Relaxed structures: Cc Ga2Se3(010) on Fd-3m C(110)

2 cells of Ga2Se3(010) on 9 of C(110), with [101] along [1-1-4]; the film is strained by −1.5% and −2.9% in the plane and +1.3% along its normal. The learned potential PET-MAD placed the film on the substrate, for up to three pairs of terminations. DFT then relaxed up to 6 Å on each side of the interface, with the rest of the substrate held and the rest of the film rigid, and the same atoms of each slab alone.

The strained slab of Cc Ga2Se3(010) alone (32 Ga and 48 Se atoms), relaxed in r2SCAN+rVV10:
80
Lattice="2.5165 7.1176 0 -10.0658 3.5588 0 0 0 35.84" pbc="T T F"
Se -7.195 2.606 6.925
Se -0.905 4.385 6.926
Se -2.137 1.111 7.082
Se -5.912 6.449 7.082
Ga -7.464 4.802 7.537
Ga -1.173 6.581 7.537
Se -3.987 3.581 8.945
Se -7.761 8.92 8.944
Ga -6.101 2.32 9.022
Ga 0.191 4.1 9.021
Ga -0.966 0.526 9.052
Ga -4.74 5.865 9.053
Se -9.015 5.391 9.274
Se -2.723 7.169 9.274
Ga -2.713 3.286 11.009
Ga -6.487 8.624 11.009
Se -2.298 0.881 11.077
Se -7.132 2.878 11.061
Se -0.841 4.656 11.06
Se -6.073 6.22 11.076
Ga -0.819 0.603 13.002
Se -4.184 3.547 12.953
Se -9.039 5.571 12.97
Ga -4.594 5.941 13.002
Se -2.748 7.35 12.97
Se -7.958 8.885 12.953
Se -7.109 2.705 14.854
Se -0.818 4.485 14.854
Ga -7.914 4.987 14.937
Ga -1.623 6.767 14.937
Ga -2.882 3.208 14.996
Ga -6.656 8.546 14.996
Se -2.077 0.926 15.082
Se -5.851 6.264 15.082
Ga -5.85 2.384 16.933
Ga 0.441 4.163 16.933
Se -4.007 3.795 16.964
Se -9.217 5.328 16.982
Se -2.925 7.107 16.982
Se -7.781 9.133 16.964
Se -2.119 1.123 18.879
Se -7.329 2.657 18.862
Se -1.038 4.436 18.862
Ga -7.739 5.052 18.911
Se -5.894 6.461 18.879
Ga -1.448 6.831 18.911
Ga -0.994 0.539 20.846
Se -3.963 3.595 20.763
Ga -4.769 5.877 20.846
Se -7.738 8.933 20.763
Ga -6.027 2.319 20.905
Ga 0.264 4.098 20.905
Se -8.997 5.375 20.991
Se -2.706 7.154 20.991
Ga -2.704 3.273 22.841
Ga -6.479 8.612 22.841
Se -2.296 0.879 22.89
Se -7.152 2.905 22.872
Se -0.861 4.685 22.872
Se -6.071 6.217 22.89
Ga -0.83 0.618 24.837
Se -4.186 3.552 24.765
Se -9.02 5.543 24.782
Ga -4.605 5.956 24.837
Se -2.729 7.322 24.782
Se -7.961 8.89 24.765
Se -7.128 2.721 26.568
Se -0.837 4.501 26.568
Ga -2.854 3.198 26.789
Ga -7.988 4.991 26.82
Ga -1.697 6.77 26.82
Ga -6.628 8.536 26.789
Se -2.102 0.913 26.903
Se -5.877 6.251 26.903
Ga -5.574 2.136 28.303
Ga 0.717 3.915 28.303
Se -4.019 3.778 28.762
Se -7.794 9.116 28.762
Se -9.084 5.279 28.915
Se -2.793 7.058 28.915
